Relaxed point defects in InTe (C2/m)

Each is one defect in a periodic cell, named by the atoms that it adds and removes. Nearby atoms may have rearranged, and its site needn't be the most stable one. Unless it was free, the lattice is the bulk crystal's, which may come from another functional.

One In vacancy (In23Te24, charge +1, atomic moments summing to 1.2 μB), relaxed in r2SCAN+rVV10:
47
Lattice="-9.1692 6.4729 -0.2303 -2.4653 4.3153 10.6992 9.1692 10.7882 0.2303" pbc="T T T"
In -2.531 6.477 0.622
In -2.482 10.77 0.647
In -2.637 2.168 0.677
In 6.536 8.607 0.923
Te -6.759 8.692 1.571
Te -1.038 4.313 1.729
Te -1.012 12.977 1.746
Te -0.975 8.614 1.755
In -4.98 6.482 1.902
Te 8.093 10.8 1.925
In -4.916 10.861 1.97
Te 2.271 15.161 2.042
Te 2.28 10.851 2.12
Te 2.311 6.481 2.18
In 4.129 8.685 2.291
In 4.135 13.016 2.287
In -2.221 4.415 4.342
In -2.213 8.572 4.333
In -2.216 17.285 4.348
In -2.205 12.963 4.375
Te -4.153 6.509 4.653
Te -4.019 10.763 4.701
Te -4.064 15.119 4.752
Te 5.142 13.005 4.979
Te -7.578 8.717 5.646
Te 1.663 15.075 5.922
Te 1.587 10.672 5.965
In -0.189 12.909 6.319
In -0.18 17.253 6.266
In -0.299 4.356 6.404
In -0.322 8.582 6.412
Te -7.703 12.96 7.141
In -6.555 8.697 8.33
Te -4.701 10.821 8.542
Te -4.772 6.46 8.557
In 2.587 10.551 8.65
Te -4.681 14.948 8.587
In 2.602 15.036 8.618
Te 4.362 12.805 8.812
Te -1.372 17.222 8.903
Te -1.687 4.131 8.952
Te -1.711 8.835 8.966
Te -1.322 12.951 8.98
In -0.279 6.472 9.67
In 0.165 19.427 9.929
In 0.159 10.763 10.036
In 0.216 15.127 10.014

One In vacancy (In23Te24, charge -1), relaxed in r2SCAN+rVV10:
47
Lattice="-9.1692 6.4729 -0.2303 -2.4653 4.3153 10.6992 9.1692 10.7882 0.2303" pbc="T T T"
In -2.512 6.454 0.541
In -2.505 10.798 0.611
In -2.633 2.175 0.669
In 6.516 8.59 0.947
Te -6.664 8.652 1.482
Te -1.01 4.286 1.726
Te -1.043 8.624 1.759
Te -1.032 12.987 1.806
In -4.906 6.441 1.9
In -4.918 10.892 1.944
Te 8.059 10.794 1.96
Te 2.288 15.172 2.042
Te 2.269 10.851 2.12
Te 2.256 6.478 2.204
In 4.096 8.662 2.299
In 4.131 13.013 2.276
In -2.195 4.39 4.342
In -2.246 8.605 4.361
In -2.264 12.957 4.422
In -2.243 17.275 4.39
Te -4.138 6.482 4.665
Te -4.103 10.769 4.69
Te -4.123 15.126 4.765
Te 5.118 13.005 4.971
Te -7.543 8.663 5.643
Te 1.543 10.72 6.006
Te 1.62 15.062 5.959
In -0.196 17.263 6.292
In -0.254 4.33 6.36
In -0.348 8.592 6.41
In -0.263 12.92 6.37
Te -7.691 12.966 6.911
In -6.472 8.733 8.329
Te -4.77 10.901 8.506
Te -4.736 6.428 8.562
Te -4.714 14.987 8.585
Te -10.732 10.607 8.722
In 2.586 10.556 8.687
In 2.589 15.052 8.657
Te 4.348 12.831 8.841
Te -1.355 17.267 8.938
Te -1.643 8.757 9.007
Te -1.39 12.947 9.029
In -0.096 6.479 9.57
In 0.275 19.403 9.929
In 0.157 10.763 10.049
In 0.182 15.125 10.01

One In vacancy (In23Te24, charge -3), relaxed in r2SCAN+rVV10:
47
Lattice="-9.1692 6.4729 -0.2303 -2.4653 4.3153 10.6992 9.1692 10.7882 0.2303" pbc="T T T"
In -2.708 6.497 0.572
In -2.765 10.749 0.606
In -2.582 2.173 0.669
In 6.537 8.634 0.91
Te -1.089 4.366 1.697
Te -1.149 8.66 1.715
Te -1.145 12.924 1.725
Te -7.007 8.678 1.801
In -5.105 6.658 1.974
In -5.162 10.737 2.002
Te 8.113 10.786 1.973
Te 2.245 6.543 2.077
Te 2.282 10.85 2.053
Te 2.298 15.151 2.053
In 4.153 13.019 2.231
In 4.11 8.663 2.254
In -2.158 4.358 4.386
In -2.198 8.673 4.428
In -2.285 12.94 4.372
In -2.22 17.279 4.389
Te -4.064 6.484 4.691
Te -4.127 10.799 4.709
Te -4.105 15.141 4.729
Te 5.1 12.975 4.935
Te -7.484 8.586 5.719
Te 1.637 10.796 5.946
Te 1.628 15.066 5.951
Te 1.682 6.441 6.105
In -0.153 4.316 6.345
In -0.25 12.907 6.292
In -0.187 17.269 6.31
In -0.169 8.557 6.375
In -6.461 8.634 8.406
Te -4.689 10.762 8.548
Te -4.644 6.401 8.577
Te -4.868 14.995 8.56
In 2.648 15.057 8.641
Te -10.352 10.849 8.741
In 2.651 10.757 8.656
Te 4.536 12.933 8.819
Te -1.423 12.938 8.93
Te -1.348 17.242 8.945
Te -1.019 8.431 9.057
In -7.605 12.876 9.143
In 0.191 15.071 9.941
In 0.255 19.449 9.928
In 0.198 10.783 9.953

One In vacancy (In23Te24, charge -2, atomic moments summing to 0.6 μB), relaxed in r2SCAN+rVV10:
47
Lattice="-9.1692 6.4729 -0.2303 -2.4653 4.3153 10.6992 9.1692 10.7882 0.2303" pbc="T T T"
In -2.585 2.169 0.674
In -2.696 6.453 0.687
In -2.742 10.792 0.709
In 6.547 8.629 0.934
Te -6.892 8.679 1.642
Te -1.042 4.342 1.697
Te -1.143 8.657 1.74
Te -1.095 12.937 1.745
In -5.098 6.605 2.032
Te 2.289 10.842 2.048
Te 8.123 10.794 1.965
Te 2.232 6.553 2.104
In -5.141 10.786 2.076
Te 2.273 15.141 2.062
In 4.146 13.016 2.231
In 4.119 8.663 2.279
In -2.185 4.337 4.361
In -2.239 8.682 4.418
In -2.263 12.946 4.391
In -2.216 17.282 4.375
Te -4.063 6.475 4.737
Te -4.129 10.816 4.779
Te -4.086 15.139 4.753
Te 5.091 12.966 4.932
Te -7.457 8.569 5.672
Te 1.642 6.459 6.025
Te 1.672 10.809 5.951
Te 1.649 15.072 5.951
In -0.15 4.264 6.27
In -0.189 8.623 6.315
In -0.225 12.914 6.303
In -0.184 17.259 6.291
In -6.51 8.554 8.388
Te -4.612 6.41 8.582
Te -5.012 10.902 8.612
Te -5.057 14.898 8.631
In 2.662 15.061 8.641
In 2.645 10.797 8.668
Te -10.17 10.909 8.733
In -7.627 12.901 8.837
Te 4.564 12.932 8.84
Te -1.43 12.924 8.933
Te -1.39 17.215 8.918
Te -0.921 8.413 9.039
In 0.192 15.07 9.934
In 0.235 19.378 9.947
In 0.213 10.818 9.988

One Te vacancy (In24Te23, charge +2), relaxed in r2SCAN+rVV10:
47
Lattice="-9.1692 6.4729 -0.2303 -2.4653 4.3153 10.6992 9.1692 10.7882 0.2303" pbc="T T T"
In -2.68 2.164 0.743
In -2.664 6.471 0.698
In -2.712 10.766 0.715
In 6.415 8.599 0.944
Te -1.126 8.638 1.743
Te -1.114 4.321 1.755
Te -6.989 8.667 1.846
Te -1.172 12.955 1.76
Te 7.998 10.759 1.998
Te 2.139 6.487 2.103
In -5.095 6.559 2.08
In -5.128 10.833 2.07
Te 2.146 10.872 2.118
Te 2.193 15.135 2.108
In 3.981 8.631 2.328
In 4.059 12.989 2.311
In -2.446 17.268 4.346
In -2.26 4.341 4.395
In -2.271 8.665 4.388
In -2.306 12.947 4.406
Te -4.125 6.487 4.748
Te -4.155 10.797 4.761
Te -4.197 15.097 4.771
Te 5.017 12.99 5.018
Te -7.423 8.673 5.682
In 0.012 17.237 5.713
Te 1.723 14.998 5.896
Te 1.649 6.462 5.951
Te 1.609 10.761 5.953
In -0.208 4.316 6.288
In -0.24 8.596 6.288
In -0.253 12.901 6.305
In -6.377 8.553 8.316
In -6.551 12.927 8.407
In 2.749 15.091 8.541
Te -4.582 6.405 8.645
In 2.56 10.711 8.646
Te -4.648 10.79 8.601
Te -4.696 15.09 8.626
Te -10.483 10.71 8.731
Te -1.431 8.616 8.932
Te 4.464 12.843 8.861
Te -1.322 13.015 8.991
In -8.986 13.001 9.753
In -8.557 9.087 9.972
In 0.148 10.74 10.012
In 0.577 14.683 10.228

One Te vacancy (In24Te23, charge -2), relaxed in r2SCAN+rVV10:
47
Lattice="-9.1692 6.4729 -0.2303 -2.4653 4.3153 10.6992 9.1692 10.7882 0.2303" pbc="T T T"
In -2.617 6.574 0.639
In -2.598 2.106 0.706
In -2.549 10.765 0.696
In 6.221 8.778 1.036
In -5.212 10.908 1.628
Te -1.113 4.382 1.684
Te -6.982 8.625 1.778
Te -0.958 8.594 1.802
Te -1.148 13.067 1.752
Te -1 17.28 1.776
In -5.042 6.572 1.99
Te 2.177 10.921 2.138
Te 2.341 15.145 2.065
In 3.605 8.279 2.231
In 4.138 12.918 2.273
In -2.243 4.364 4.335
In -2.313 8.813 4.358
Te -4.282 10.918 4.425
In -2.273 12.984 4.385
In -2.235 17.264 4.362
Te -4.123 15.14 4.598
Te -4.085 6.545 4.692
Te 5.095 12.986 4.962
Te -7.51 8.59 5.701
Te 1.563 6.546 5.835
Te 1.645 10.774 6.049
Te 1.559 15.015 5.99
In -0.187 4.306 6.232
In -0.233 17.221 6.307
In -0.311 8.706 6.359
In -0.314 12.833 6.462
In -6.542 12.983 8.31
In -6.523 8.577 8.393
Te -4.701 10.778 8.512
Te -4.578 15.022 8.536
Te -4.686 6.405 8.588
Te -10.505 10.745 8.655
In 2.638 14.984 8.662
In 2.624 10.73 8.791
Te 4.524 12.888 8.868
Te -1.324 8.697 9.025
Te -1.333 17.205 8.969
Te -1.171 12.726 9.242
In -8.98 12.953 9.675
In 0.222 19.392 9.964
In 0.25 15.059 10.087
In 0.452 10.608 10.627

One Te vacancy (In24Te23, charge -4), relaxed in r2SCAN+rVV10:
47
Lattice="-9.1692 6.4729 -0.2303 -2.4653 4.3153 10.6992 9.1692 10.7882 0.2303" pbc="T T T"
In -2.583 2.069 0.716
In -2.594 6.552 0.656
In -3.144 10.743 0.763
In 6.021 8.717 1.06
Te -1.035 8.702 1.618
Te -1.343 12.986 1.561
Te -1.061 4.34 1.664
Te -1.052 17.18 1.717
Te -6.983 8.593 1.776
In -5.019 6.597 1.998
Te 2.121 10.924 2.085
Te 2.396 15.126 2.055
In -5.632 11.378 2.295
In 4.14 12.855 2.263
In 3.473 8.124 2.448
In -2.182 12.961 4.25
In -2.158 4.295 4.33
In -2.04 8.655 4.274
In -2.143 17.231 4.353
Te -3.954 6.498 4.679
Te -3.983 15.13 4.704
Te -3.904 10.723 4.762
Te 5.156 12.937 4.956
Te -7.375 8.608 5.702
Te 1.794 6.427 5.814
Te 1.707 15.092 5.941
Te 1.735 10.79 6.065
In -0.081 4.297 6.225
In -0.062 8.599 6.219
In -0.19 12.899 6.205
In -0.126 17.261 6.277
In -6.452 12.975 8.335
In -6.43 8.598 8.409
Te -4.673 6.367 8.599
Te -10.398 10.764 8.634
Te -4.594 10.766 8.568
Te -4.773 15.177 8.631
In 2.607 14.975 8.678
Te -1.27 8.586 8.805
Te -1.347 12.954 8.82
Te 4.414 12.866 8.908
Te -1.282 17.275 8.914
In 2.274 10.794 8.999
In -8.87 13.01 9.725
In 0.171 15.03 10.021
In 0.297 19.407 9.954
In -0.194 10.84 10.72

One Te vacancy (In24Te23, charge +1, atomic moments summing to 0.4 μB), relaxed in r2SCAN+rVV10:
47
Lattice="-9.1692 6.4729 -0.2303 -2.4653 4.3153 10.6992 9.1692 10.7882 0.2303" pbc="T T T"
In -2.619 2.113 0.745
In -2.657 6.46 0.707
In -2.729 10.769 0.704
In 6.462 8.652 0.961
Te -1.096 4.315 1.746
Te -1.178 12.948 1.735
Te -6.983 8.64 1.838
Te -1.137 8.647 1.751
Te -1.092 17.227 1.851
In -5.097 6.512 2.032
Te 2.233 15.085 2.027
Te 2.168 6.52 2.092
In -5.145 10.824 2.053
Te 2.174 10.872 2.066
In 4.027 8.669 2.308
In 4.117 12.964 2.304
In -2.246 4.33 4.396
In -2.303 8.655 4.393
In -2.308 12.967 4.395
In -2.278 17.287 4.515
Te -4.136 6.466 4.726
Te -4.168 10.811 4.746
Te -4.155 15.139 4.759
Te 5.037 12.983 5.008
Te -7.45 8.62 5.639
Te 1.642 6.48 5.944
Te 1.6 10.78 5.938
Te 1.629 15.114 5.879
In -0.169 4.286 6.265
In -0.253 8.61 6.288
In -0.238 12.952 6.279
In -0.189 17.304 6.497
In -6.384 8.551 8.254
In -6.559 12.913 8.399
In 2.751 15.096 8.468
Te -4.57 6.403 8.63
In 2.561 10.745 8.632
Te -4.654 10.785 8.609
Te -4.721 15.094 8.613
Te -10.484 10.67 8.698
Te -1.398 8.614 8.948
Te 4.473 12.861 8.862
Te -1.332 13.044 8.964
In -8.987 12.938 9.749
In -8.734 8.715 9.758
In 0.152 10.79 9.998
In 0.492 14.895 10.091

One interstitial In atom (In25Te24, charge +3), relaxed in r2SCAN+rVV10:
49
Lattice="-9.1692 6.4729 -0.2303 -2.4653 4.3153 10.6992 9.1692 10.7882 0.2303" pbc="T T T"
In -2.128 15.12 0.546
In -2.535 2.2 0.682
In -2.666 6.472 0.739
In -2.601 10.765 0.713
Te -0.919 12.854 1.729
Te -0.874 17.37 1.714
Te -1.054 4.388 1.809
Te -1.115 8.633 1.875
Te -6.942 8.707 1.903
In 4.535 8.76 1.898
In -5.117 6.516 2.036
Te 2.493 6.675 2.045
In -5.034 10.79 2.051
Te 2.466 10.778 2.054
Te 2.231 15.109 2.078
In 4.206 13.079 2.25
In 2.359 8.661 4.341
In -2.253 12.857 4.257
In -2.101 17.434 4.332
In -2.353 4.41 4.36
In -2.455 8.633 4.419
Te -3.938 15.182 4.633
Te -4.273 6.474 4.763
Te -4.199 10.875 4.773
Te 5.07 12.956 4.953
Te -7.52 8.691 5.708
Te 1.681 15.078 5.92
Te 1.402 6.541 6.097
Te 1.334 10.716 6.098
In -0.394 4.172 6.314
In -0.365 13.158 6.276
In -0.122 17.268 6.323
In -0.646 8.576 6.529
In -6.563 8.621 8.422
In -6.585 12.929 8.529
Te -4.685 6.473 8.578
Te -4.717 10.794 8.631
In 2.726 15.043 8.603
Te -4.692 15.054 8.6
In 2.692 10.757 8.705
Te 4.597 12.876 8.665
Te -10.594 10.794 8.759
Te -1.447 13.007 8.934
Te -1.33 17.245 8.924
Te -1.528 8.666 9.215
In -9.042 12.968 9.811
In 0.143 10.865 9.867
In 0.257 15.092 9.889
In 0.187 19.45 9.987

One interstitial In atom (In25Te24, charge -1), relaxed in r2SCAN+rVV10:
49
Lattice="-9.1692 6.4729 -0.2303 -2.4653 4.3153 10.6992 9.1692 10.7882 0.2303" pbc="T T T"
In -2.481 2.117 0.653
In -2.566 6.522 0.688
In -2.775 10.685 0.728
In 6.471 8.605 0.905
Te -1.059 4.34 1.743
Te -1.227 12.878 1.657
Te -1.046 17.173 1.734
Te -7.034 8.564 1.814
Te -1.024 8.67 1.769
Te 2.417 15.145 1.922
In -4.988 6.597 2.017
Te 2.365 10.821 2.034
In -5.186 10.728 2.101
Te 2.214 6.471 2.203
In 4.266 12.953 2.17
In 4.127 8.576 2.368
In 1.053 13.135 3.985
In -2.246 4.346 4.385
In -2.271 8.702 4.369
In -2.219 17.185 4.393
In -2.214 12.697 4.593
Te -4.077 6.526 4.716
Te -4.332 10.683 4.767
Te -4.063 15.064 4.791
Te 5.1 12.93 4.915
Te -7.496 8.714 5.641
Te 2.183 15.589 5.769
Te 1.589 6.604 5.954
In -0.173 4.381 6.249
Te 1.615 10.875 6.154
In -0.095 17.25 6.207
In -0.302 8.798 6.342
In -0.259 13.375 6.78
In -6.489 8.543 8.307
In -6.582 12.893 8.382
In 2.581 15 8.489
Te -4.662 6.373 8.57
Te -4.695 10.741 8.579
Te -4.747 15.043 8.649
Te -10.535 10.739 8.65
In 2.573 10.754 8.805
Te 4.473 12.886 8.819
Te -1.325 17.18 8.839
Te -1.395 8.61 9.021
Te -1.691 12.861 9.379
In -8.995 12.91 9.738
In 0.237 19.367 9.805
In 0.155 14.972 9.888
In 0.104 10.807 10.095

One interstitial In atom (In25Te24, charge -3), loosely relaxed in r2SCAN+rVV10:
49
Lattice="-9.1692 6.4729 -0.2303 -2.4653 4.3153 10.6992 9.1692 10.7882 0.2303" pbc="T T T"
In -2.663 6.499 0.665
In -2.759 10.725 0.706
In 6.386 8.568 0.973
In 5.934 13.009 1.14
Te -1.187 4.257 1.567
Te -7.063 8.583 1.723
Te -1.063 8.63 1.679
Te -1.24 12.877 1.733
Te 1.958 15.479 1.737
Te 7.831 10.884 1.803
In -5.106 6.505 1.975
In -5.187 10.686 2.034
Te 2.211 10.689 2.038
Te 2.184 6.396 2.164
In 4.026 8.575 2.385
In 3.84 13.105 3.11
In 1.131 13.407 3.957
In -2.015 4.391 4.273
In -2.232 8.667 4.307
In -1.958 16.997 4.315
In -2.216 12.652 4.628
Te -3.991 6.455 4.659
Te -4.335 10.614 4.704
Te -4.025 15.076 4.772
Te 5.818 12.847 5.404
Te -7.423 8.641 5.58
Te 1.809 6.709 5.925
Te 2.482 15.449 5.873
In 0.049 4.464 6.099
Te 1.594 11.041 6.145
In -0.202 8.84 6.243
In 0.124 17.019 6.158
In -0.301 13.528 6.684
In -6.53 8.544 8.283
In -6.518 12.92 8.391
Te -1.301 4.302 8.633
Te -4.695 10.721 8.554
In 2.593 14.933 8.626
Te -4.696 15.075 8.631
Te -1.234 17.139 8.742
Te -4.816 6.378 8.842
In 2.592 10.764 8.773
Te -1.343 8.585 8.908
Te 4.524 12.843 8.932
Te -1.666 12.811 9.273
In -8.986 12.865 9.653
In 0.202 19.381 9.792
In 0.132 14.923 9.968
In 0.114 10.774 10.061

One interstitial In atom (In25Te24, charge +2, atomic moments summing to 0.6 μB), relaxed in r2SCAN+rVV10:
49
Lattice="-9.1692 6.4729 -0.2303 -2.4653 4.3153 10.6992 9.1692 10.7882 0.2303" pbc="T T T"
In -2.535 2.193 0.666
In -2.558 10.751 0.701
In -2.658 6.473 0.767
In 6.939 8.644 0.773
Te -0.944 12.887 1.723
Te -0.906 17.341 1.696
Te -1.062 4.369 1.826
Te -1.067 8.619 1.872
Te -6.939 8.707 1.943
In 4.434 8.725 1.903
Te 2.46 6.568 2.032
In -4.987 10.766 2.042
Te 2.421 10.813 1.979
In -5.109 6.522 2.066
Te 2.251 15.114 2.078
In 4.2 13.05 2.212
In 2.15 8.667 4.254
In -2.253 12.938 4.283
In -2.126 17.395 4.319
In -2.342 4.364 4.399
In -2.376 8.647 4.443
Te -4.019 15.196 4.56
Te -4.217 6.489 4.776
Te -4.144 10.875 4.766
Te 5.047 12.933 4.922
Te -7.502 8.701 5.727
Te 1.681 15.09 5.899
Te 1.372 10.825 6.121
Te 1.428 6.484 6.155
In -0.367 13.153 6.311
In -0.123 17.285 6.277
In -0.375 4.194 6.353
In -0.536 8.611 6.536
In -6.545 8.616 8.426
Te -4.656 6.476 8.567
In -6.591 12.915 8.576
Te -4.701 15.049 8.576
In 2.73 15.055 8.571
Te -4.707 10.793 8.661
In 2.68 10.768 8.72
Te 4.591 12.883 8.664
Te -10.592 10.789 8.793
Te -1.327 17.262 8.887
Te -1.439 13.01 8.971
Te -1.503 8.663 9.194
In -9.051 12.961 9.85
In 0.159 10.862 9.894
In 0.272 15.128 9.85
In 0.201 19.441 9.987

One interstitial In atom (In25Te24, charge -2, atomic moments summing to 0.5 μB), relaxed in r2SCAN+rVV10:
49
Lattice="-9.1692 6.4729 -0.2303 -2.4653 4.3153 10.6992 9.1692 10.7882 0.2303" pbc="T T T"
In -2.605 6.52 0.655
In -2.757 10.723 0.723
In 6.451 8.557 0.979
In 6.275 12.936 1.036
Te -1.147 4.292 1.653
Te -7.066 8.565 1.743
Te -1.037 8.649 1.713
Te -1.205 12.86 1.758
Te 2.195 15.36 1.805
Te 7.968 10.791 1.928
In -5.025 6.593 1.992
In -5.198 10.69 2.037
Te 2.263 10.686 2.035
Te 2.188 6.415 2.174
In 4.085 8.538 2.392
In 3.932 13.026 2.567
In 1.196 13.28 4.014
In -2.154 4.358 4.334
In -2.238 8.704 4.33
In -2.135 17.091 4.413
In -2.229 12.622 4.633
Te -4.014 6.513 4.69
Te -4.366 10.624 4.707
Te -4.061 15.03 4.801
Te 5.357 12.894 5.142
Te -7.468 8.664 5.599
Te 2.378 15.524 5.838
Te 1.691 6.669 5.922
In -0.06 4.421 6.148
Te 1.598 11.016 6.183
In 0.014 17.099 6.193
In -0.244 8.858 6.287
In -0.341 13.514 6.687
In -6.49 8.556 8.279
In -6.54 12.915 8.367
Te -4.676 10.743 8.545
Te -10.508 10.764 8.5
In 2.625 14.951 8.573
Te -4.716 15.07 8.643
Te -4.73 6.383 8.734
In 2.599 10.775 8.813
Te -1.248 17.154 8.822
Te 4.539 12.856 8.914
Te -1.364 8.601 8.952
Te -1.657 12.836 9.292
In -8.985 12.887 9.673
In 0.234 19.405 9.765
In 0.175 14.927 9.932
In 0.115 10.788 10.075

One interstitial Te atom (In24Te25, charge +4), relaxed in r2SCAN+rVV10:
49
Lattice="-9.1692 6.4729 -0.2303 -2.4653 4.3153 10.6992 9.1692 10.7882 0.2303" pbc="T T T"
In -2.237 2.162 0.529
In -2.543 6.48 0.664
In -2.692 10.74 0.731
In 6.595 8.601 0.92
Te -0.898 4.379 1.688
Te -0.964 17.187 1.724
Te -1.075 8.666 1.799
Te -6.953 8.625 1.886
Te -1.177 12.903 1.908
In -4.961 6.597 2.029
Te 2.485 10.877 2.025
In 4.462 13.034 1.962
Te 2.448 15.104 1.989
In -5.131 10.808 2.094
Te 2.224 6.519 2.182
In 4.163 8.566 2.309
Te 1.753 12.974 4.107
In -2.32 17.268 4.227
In -2.141 4.374 4.28
In -2.338 8.693 4.357
In -2.473 12.95 4.473
Te -4.053 6.45 4.72
Te -4.252 10.755 4.799
Te 5.149 13.037 4.827
Te -4.187 15.212 4.784
Te -7.544 8.561 5.667
Te 1.619 6.506 5.943
Te 1.32 15.077 6.086
Te 1.373 10.891 6.166
In -0.147 4.299 6.31
In -0.377 8.509 6.331
In -0.44 17.441 6.275
In -0.689 12.934 6.608
Te -4.574 6.387 8.414
In -6.481 8.515 8.354
In -6.595 12.884 8.438
Te -4.719 10.736 8.554
Te -4.724 15.052 8.624
Te -10.541 10.776 8.669
In 2.707 15.042 8.701
In 2.632 10.765 8.82
Te 4.525 12.879 8.8
Te -1.494 17.255 8.945
Te -1.417 8.648 9.005
Te -1.524 12.959 9.29
In -9.023 12.961 9.776
In 0.186 19.384 9.811
In 0.166 15.167 9.856
In 0.145 10.792 10.074

One interstitial Te atom (In24Te25, charge -2), relaxed in r2SCAN+rVV10:
49
Lattice="-9.1692 6.4729 -0.2303 -2.4653 4.3153 10.6992 9.1692 10.7882 0.2303" pbc="T T T"
In -2.671 6.453 0.68
In 7.031 8.664 0.654
In -2.726 10.839 0.717
In 6.37 12.776 0.852
Te 4.47 9.174 1.259
Te -1.271 4.181 1.663
Te -1.155 8.641 1.73
Te -1.042 12.953 1.692
Te 8.316 10.9 1.834
Te -6.849 8.645 1.865
Te 1.845 6.146 2.017
In -5.065 6.468 2.034
Te 1.712 11.007 1.973
Te 2.297 15.098 1.999
In -5.135 10.909 2.075
In 3.93 12.708 2.17
In 2.769 8.58 3.702
In -2.062 17.319 4.217
In -2.278 4.231 4.342
In -2.209 8.659 4.424
In -2.118 12.938 4.362
Te -4.064 6.465 4.719
Te -4.062 10.849 4.741
Te 5.055 12.84 4.806
Te -3.657 15.17 4.989
Te -7.355 8.751 5.68
Te 1.637 15.159 5.784
Te 1.626 6.489 5.982
Te 1.744 10.801 5.989
In -0.11 17.43 6.173
In -0.219 4.299 6.268
In -0.122 12.947 6.28
In -0.201 8.688 6.394
In -6.473 8.661 8.388
In -6.517 12.915 8.45
Te 4.565 13.036 8.532
In 2.583 15.162 8.503
Te -4.652 6.488 8.555
Te -4.596 10.801 8.609
Te -4.672 15.098 8.648
In 2.698 10.833 8.666
Te -10.495 10.863 8.705
Te -1.359 17.413 8.756
Te -1.298 13.012 8.9
Te -1.15 8.836 9.033
In -8.929 8.688 9.68
In -8.957 13.055 9.755
In 0.173 15.237 9.943
In 0.562 11.363 10.349

One interstitial Te atom (In24Te25, charge -4), loosely relaxed in r2SCAN+rVV10:
49
Lattice="-9.1692 6.4729 -0.2303 -2.4653 4.3153 10.6992 9.1692 10.7882 0.2303" pbc="T T T"
In -2.586 2.301 0.605
In -2.839 6.448 0.596
In -2.763 10.677 0.853
In 6.581 8.618 1.04
Te -0.966 4.429 1.484
Te -7.028 8.62 1.804
Te 2.445 10.879 1.838
Te -1.173 12.869 1.839
Te -1.362 8.462 1.851
Te 2.021 15.002 1.931
In -5.254 6.362 1.979
Te 7.997 10.903 2.032
Te 2.202 6.564 2.152
In -5.188 10.783 2.175
In 4.169 13.11 2.204
In 4.142 8.64 2.318
Te -0.03 10.465 3.96
In -2.408 4.423 4.088
In -2.411 17.276 4.416
In -2.237 12.655 4.566
Te -4.551 6.34 4.683
Te -4.272 10.657 4.834
Te -4.13 15.056 4.788
In -2.268 8.305 4.868
Te 4.961 12.999 4.965
Te -7.712 8.757 5.588
Te 1.651 15.164 5.718
Te 1.765 6.564 5.863
In -0.377 4.661 6.087
In -0.237 17.286 6.154
Te 2.352 11.131 6.266
In 0.004 12.835 6.252
In 0.149 9.034 6.611
In -6.657 8.597 8.226
In -6.654 13 8.337
In 2.808 15.002 8.36
Te -4.683 6.51 8.477
Te -4.872 10.763 8.51
Te -4.614 14.961 8.79
Te -1.292 17.15 8.841
Te -1.373 4.382 8.882
In 2.82 10.753 8.942
Te -1.17 12.899 8.961
Te 4.693 12.951 8.999
Te -1.641 8.732 9.283
In -9.075 13.08 9.716
In 0.469 15.084 9.793
In 0.128 19.43 9.87
In 0.25 10.705 10.061

One interstitial Te atom (In24Te25, charge +1, atomic moments summing to 0.6 μB), relaxed in r2SCAN+rVV10:
49
Lattice="-9.1692 6.4729 -0.2303 -2.4653 4.3153 10.6992 9.1692 10.7882 0.2303" pbc="T T T"
In -2.933 6.222 0.605
In -2.562 2.18 0.688
In -2.824 10.881 0.697
In 6.644 8.607 0.935
Te -1.534 8.51 1.622
Te -1.071 4.372 1.732
Te -1.059 12.89 1.726
Te -6.999 8.708 1.853
Te 2.686 10.88 1.937
Te 8.091 10.819 2
In -5.237 6.496 2.122
Te 2.121 6.606 2.13
In -5.209 10.909 2.087
Te 2.076 15.124 2.103
In 4.241 8.487 2.27
In 4.229 13.3 2.321
Te 0.502 9.93 3.442
In -2.201 4.385 4.405
In -2.382 8.7 4.395
In -2.207 12.947 4.375
In -2.281 17.299 4.393
Te -4.148 6.483 4.773
Te -4.175 10.881 4.762
Te -4.086 15.113 4.755
Te 5.087 13.03 5.012
Te -7.533 8.635 5.69
Te 1.632 15.12 5.943
Te 1.667 6.515 5.967
Te 1.725 10.874 6.188
In -0.173 4.35 6.31
In -0.175 8.666 6.325
In -0.224 12.951 6.332
In -0.232 17.283 6.272
In -6.628 8.558 8.389
In -6.556 12.925 8.437
Te -4.706 6.454 8.595
Te -4.766 10.709 8.571
Te -4.694 15.075 8.643
In 2.661 15.059 8.609
Te -10.545 10.818 8.702
Te 4.536 12.944 8.85
Te -1.38 8.662 8.95
In 2.669 10.796 8.867
Te -1.441 17.286 8.909
Te -1.442 12.941 8.964
In -8.985 12.978 9.759
In 0.15 15.13 9.774
In 0.153 10.832 10.043
In 0.131 19.431 9.998

One interstitial Te atom (In24Te25, charge +3, atomic moments summing to 0.6 μB), relaxed in r2SCAN+rVV10:
49
Lattice="-9.1692 6.4729 -0.2303 -2.4653 4.3153 10.6992 9.1692 10.7882 0.2303" pbc="T T T"
In -2.265 2.151 0.554
In -2.547 6.468 0.675
In -2.749 10.715 0.723
In 6.555 8.615 0.917
Te -0.899 4.371 1.687
Te -0.954 17.168 1.708
Te -1.1 8.667 1.81
Te -6.977 8.595 1.869
Te -1.243 12.887 1.85
In -4.972 6.582 2.03
Te 2.462 10.892 2.037
In 4.462 13.02 2.036
Te 2.445 15.084 1.982
In -5.167 10.784 2.09
Te 2.214 6.523 2.162
In 4.143 8.583 2.312
Te 1.659 13.007 4.106
In -2.279 17.265 4.237
In -2.111 4.38 4.303
In -2.362 8.669 4.379
In -2.478 12.946 4.445
Te -4.082 6.424 4.72
Te -4.267 10.757 4.792
Te 5.205 13.031 4.844
Te -4.177 15.217 4.779
Te -7.501 8.578 5.679
Te 1.666 6.541 5.949
Te 1.365 15.087 6.106
Te 1.381 10.883 6.16
In -0.118 4.331 6.281
In -0.376 8.511 6.319
In -0.401 17.444 6.262
In -0.679 12.939 6.578
Te -4.577 6.39 8.441
In -6.466 8.531 8.357
In -6.578 12.897 8.436
Te -4.7 10.75 8.572
Te -4.717 15.059 8.632
Te -10.524 10.777 8.65
In 2.708 15.044 8.72
In 2.632 10.766 8.808
Te 4.52 12.881 8.806
Te -1.472 17.263 8.934
Te -1.409 8.638 9
Te -1.508 12.964 9.274
In -9.006 12.95 9.768
In 0.203 19.392 9.808
In 0.17 15.175 9.881
In 0.145 10.788 10.063
